Relaxed structures: Cmc21 Cs2S3(010) on Pnma CaSnO3(010)

1 cell of Cs2S3(010) on 2 of CaSnO3(010), with [100] along [101]; the film is strained by +3.7% and −1.4% in the plane and −1.0% along its normal. The learned potential PET-MAD placed the film on the substrate, for up to three pairs of terminations. DFT then relaxed up to 6 Å on each side of the interface, with the rest of the substrate held and the rest of the film rigid, and the same atoms of each slab alone.

The interface (20 Ca, 16 Cs, 60 O, 24 S and 20 Sn atoms), relaxed in r2SCAN+rVV10:
140
Lattice="5.5101 5.6828 0 -5.5101 5.6828 0 0 0 53.76" pbc="T T F"
O -2.284 2.615 6.821
O -0.472 5.455 6.822
O 5.038 5.455 6.822
O -2.284 8.298 6.821
Ca -0.125 3.196 7.011
Ca -2.627 6.036 7.011
Ca 2.883 6.036 7.011
Ca -0.126 8.879 7.011
O 1.038 1.751 8.387
O -3.792 4.591 8.388
O 1.718 4.591 8.388
O 1.038 7.433 8.387
Sn 2.738 2.852 8.778
Sn -5.492 5.694 8.779
Sn 0.018 5.694 8.779
Sn 2.738 8.534 8.778
O -1.047 3.944 9.2
O -1.706 6.785 9.2
O 3.804 6.785 9.2
O -1.047 9.626 9.2
Ca -0.071 2.531 10.767
O 2.184 3.063 10.753
Ca -2.684 5.372 10.767
Ca 2.826 5.372 10.767
O -4.939 5.904 10.753
O 0.571 5.904 10.753
Ca -0.071 8.214 10.767
O 2.184 8.746 10.753
O -1.087 3.982 12.296
O -1.668 6.824 12.296
O 3.842 6.824 12.296
O -1.087 9.665 12.296
Sn 0 0 12.721
Sn -2.755 2.841 12.721
Sn 2.755 2.841 12.721
Sn 0 5.683 12.721
O 1.087 1.7 13.147
O -3.842 4.542 13.147
O 1.668 4.542 13.147
O 1.087 7.383 13.147
O -2.185 2.624 14.693
Ca 0.077 3.147 14.693
O -0.57 5.465 14.693
O 4.94 5.465 14.693
Ca -2.832 5.989 14.693
Ca 2.678 5.989 14.693
O -2.185 8.307 14.693
Ca 0.077 8.83 14.693
O 1.087 1.7 16.239
O -3.842 4.542 16.239
O 1.668 4.542 16.239
O 1.087 7.383 16.239
Sn 0 0 16.664
Sn -2.755 2.841 16.664
Sn 2.755 2.841 16.664
Sn 0 5.683 16.664
O -1.087 3.982 17.09
O -1.668 6.824 17.09
O 3.842 6.824 17.09
O -1.087 9.665 17.09
Ca -0.077 2.535 18.635
O 2.185 3.059 18.635
Ca -2.678 5.377 18.635
Ca 2.832 5.377 18.635
O -4.94 5.9 18.635
O 0.57 5.9 18.635
Ca -0.077 8.218 18.635
O 2.185 8.742 18.635
O -1.118 9.684 20.096
O -1.093 3.988 20.211
O -1.658 6.809 20.162
O 3.857 6.855 20.15
Sn -2.751 2.836 20.617
Sn 0.006 5.676 20.615
Sn -2.759 8.512 20.581
Sn -0.009 11.354 20.579
O 1.086 1.683 21.073
O -3.866 4.519 21.073
O 1.662 4.52 21.07
O 1.105 7.363 21.051
O 4.828 5.41 22.477
O -2.092 8.275 22.48
O -2.247 2.657 22.633
O -0.49 5.509 22.629
Ca -2.773 5.921 22.63
Ca 0.035 3.174 22.664
Ca 2.562 6.014 22.653
Ca 0.182 8.768 22.651
O 1.169 1.63 24.115
O -3.93 4.506 24.206
O 1.605 4.451 24.217
O 1.184 7.289 24.222
Sn 5.422 5.71 24.336
Sn -2.652 8.574 24.355
Sn -2.705 2.84 24.679
Sn -0.069 5.726 24.675
O -1.767 6.849 24.865
O 3.852 6.751 24.948
O -1.02 9.639 24.878
O -1.083 3.988 24.962
Cs -3.337 6.059 27.002
Cs 3.469 5.003 27.318
S 0.18 5.826 27.336
S 2.425 8.361 27.361
S 0.464 7.838 27.77
S 0.438 2.205 29.311
S 2.416 2.671 29.788
S 0.042 0.254 29.947
Cs -2.029 4.876 30.313
Cs 2.039 6.307 30.647
Cs -0.661 9.128 32.225
Cs 0.614 2.19 32.64
S -2.699 3.158 33.314
S -0.399 5.622 33.357
S -2.387 5.168 33.778
S 3.121 5.17 34.682
S 2.807 3.16 35.148
S 5.114 5.615 35.099
Cs 0.615 7.872 35.819
Cs -0.659 3.442 36.239
Cs -3.416 6.286 37.648
Cs 3.369 5.032 38.062
S 0.056 5.999 38.736
S 2.357 8.463 38.779
S 0.367 8.01 39.2
S 0.366 2.329 40.105
S 2.358 2.774 40.522
S 0.052 0.319 40.571
Cs -2.14 5.03 41.241
Cs 2.096 6.283 41.661
Cs -0.705 9.168 43.074
Cs 0.645 2.143 43.459
S -2.753 3.166 44.171
S -0.378 5.593 44.254
S -2.389 5.173 44.65
S 3.106 5.24 45.544
S 2.762 3.239 46.012
S 5.115 5.609 45.951
Cs 0.495 7.975 46.677
Cs -0.548 3.29 46.918

The strained slab of Cmc21 Cs2S3(010) alone (16 Cs and 24 S atoms), relaxed in r2SCAN+rVV10:
40
Lattice="5.5101 5.6828 0 -5.5101 5.6828 0 0 0 33.6" pbc="T T F"
Cs -3.324 6.138 6.876
Cs 3.236 5.135 7.084
S 0.002 6.089 7.735
S 2.378 8.448 7.773
S 0.365 8.094 8.196
S 0.345 2.346 9.1
S 2.358 2.759 9.502
S -0.003 0.335 9.574
Cs -2.121 4.985 10.274
Cs 2.043 6.351 10.657
Cs -0.669 9.132 12.08
Cs 0.605 2.195 12.494
S -2.707 3.162 13.168
S -0.407 5.626 13.211
S -2.396 5.173 13.633
S 3.113 5.174 14.537
S 2.799 3.165 15.003
S 5.105 5.619 14.954
Cs 0.606 7.876 15.673
Cs -0.667 3.446 16.093
Cs -3.424 6.291 17.502
Cs 3.36 5.036 17.917
S 0.048 6.004 18.59
S 2.348 8.468 18.634
S 0.359 8.014 19.055
S 0.357 2.333 19.959
S 0.044 0.323 20.425
S 2.35 2.778 20.376
Cs -2.149 5.035 21.095
Cs 2.088 6.287 21.515
Cs -0.713 9.172 22.928
Cs 0.636 2.147 23.314
S -2.761 3.171 24.026
S -0.386 5.597 24.108
S -2.397 5.177 24.504
S 3.098 5.244 25.398
S 5.107 5.614 25.805
S 2.754 3.243 25.867
Cs 0.487 7.98 26.531
Cs -0.556 3.295 26.773

The interface (20 Ca, 16 Cs, 60 O, 24 S and 20 Sn atoms), relaxed in r2SCAN+rVV10:
140
Lattice="5.5101 5.6828 0 -5.5101 5.6828 0 0 0 53.76" pbc="T T F"
O -1.015 3.949 6.634
O -1.742 6.789 6.635
O 3.768 6.789 6.635
O -1.015 9.632 6.634
Sn -2.663 2.871 7.045
Sn -0.091 5.712 7.045
Sn 5.419 5.712 7.045
Sn -2.663 8.554 7.045
O 1.173 1.613 7.383
O -3.928 4.454 7.384
O 1.582 4.454 7.384
O 1.173 7.296 7.383
Ca 0.101 3.129 8.917
Ca -2.856 5.971 8.916
Ca 2.654 5.971 8.916
Ca 0.101 8.812 8.917
O -2.178 2.624 8.999
O -0.577 5.465 9
O 4.933 5.465 9
O -2.178 8.307 8.999
O 1.091 1.69 10.503
O -3.847 4.531 10.504
O 1.663 4.531 10.504
O 1.09 7.373 10.503
Sn 0 5.676 10.958
Sn -2.755 8.518 10.957
Sn 2.755 8.518 10.957
Sn 0 11.359 10.958
O -1.087 3.982 11.381
O -1.668 6.824 11.381
O 3.842 6.824 11.381
O -1.087 9.665 11.381
Ca -0.077 2.535 12.927
O 2.185 3.059 12.927
Ca -2.678 5.377 12.927
Ca 2.832 5.377 12.927
O -4.94 5.9 12.927
O 0.57 5.9 12.927
Ca -0.077 8.218 12.927
O 2.185 8.742 12.927
O -1.087 3.982 14.473
O -1.668 6.824 14.473
O 3.842 6.824 14.473
O -1.087 9.665 14.473
Sn 0 0 14.898
Sn -2.755 2.841 14.898
Sn 2.755 2.841 14.898
Sn 0 5.683 14.898
O 1.087 1.7 15.324
O -3.842 4.542 15.324
O 1.668 4.542 15.324
O 1.087 7.383 15.324
O -2.185 2.624 16.869
Ca 0.077 3.147 16.869
O -0.57 5.465 16.869
O 4.94 5.465 16.869
Ca -2.832 5.989 16.869
Ca 2.678 5.989 16.869
O -2.185 8.307 16.869
Ca 0.077 8.83 16.869
O 1.087 1.7 18.415
O -3.842 4.542 18.415
O 1.668 4.542 18.415
O 1.087 7.383 18.415
Sn 0 0 18.841
Sn -2.755 2.841 18.841
Sn 2.755 2.841 18.841
Sn 0 5.683 18.841
O -1.087 3.982 19.266
O -1.668 6.824 19.266
O 3.842 6.824 19.266
O -1.087 9.665 19.266
Ca -0.062 2.525 20.791
O 2.2 3.044 20.807
Ca -2.687 5.391 20.781
Ca 2.838 5.352 20.794
O -4.946 5.897 20.813
O 0.581 5.909 20.811
Ca -0.093 8.213 20.79
O 2.155 8.775 20.806
O -1.073 3.958 22.334
O -1.686 6.79 22.327
O 3.802 6.821 22.347
O -1.066 9.653 22.335
Sn -5.496 5.682 22.797
Sn -0.002 5.712 22.784
Sn -2.73 8.505 22.792
Sn 2.704 8.57 22.768
O 1.068 1.724 23.156
O 1.684 4.541 23.157
O 1.039 7.432 23.217
O -3.813 4.594 23.268
Ca -0.133 3.177 24.378
Ca 2.825 6.067 24.397
O -2.28 2.623 24.724
O -0.449 5.401 24.74
O 4.941 5.487 24.73
Ca -2.621 6 24.747
O -2.236 8.283 24.743
Ca -0.042 8.934 24.731
Cs 2.421 3.704 27.219
Cs -1.838 2.416 27.512
S -2.971 5.828 27.755
S 0.309 8.965 27.792
S -4.926 5.3 28.265
S 0.637 5.443 29.507
S 0.271 3.454 30.033
S 2.628 5.869 29.975
Cs -1.844 8.024 30.534
Cs -3.251 3.783 30.884
Cs -0.438 0.893 32.423
Cs 0.836 5.321 32.837
S -2.477 6.289 33.511
S -0.176 8.753 33.555
S -2.165 8.299 33.976
S -2.167 2.618 34.88
S -0.174 3.063 35.297
S 3.03 6.291 35.346
Cs -4.673 5.32 36.016
Cs -0.437 6.572 36.436
Cs 2.317 3.735 37.845
Cs -1.919 2.48 38.26
S 0.278 9.13 38.934
S -2.931 5.911 38.977
S -4.92 5.458 39.398
S 0.588 5.46 40.302
S 2.581 5.904 40.719
S 0.275 3.45 40.768
Cs -1.918 8.161 41.438
Cs -3.192 3.731 41.858
Cs -0.483 0.933 43.271
Cs 0.867 5.274 43.657
S -2.531 6.297 44.369
S -0.156 8.724 44.451
S -2.167 8.304 44.847
S -2.182 2.688 45.741
S -0.173 3.057 46.148
S 2.984 6.37 46.21
Cs -4.793 5.423 46.874
Cs -0.326 6.421 47.116
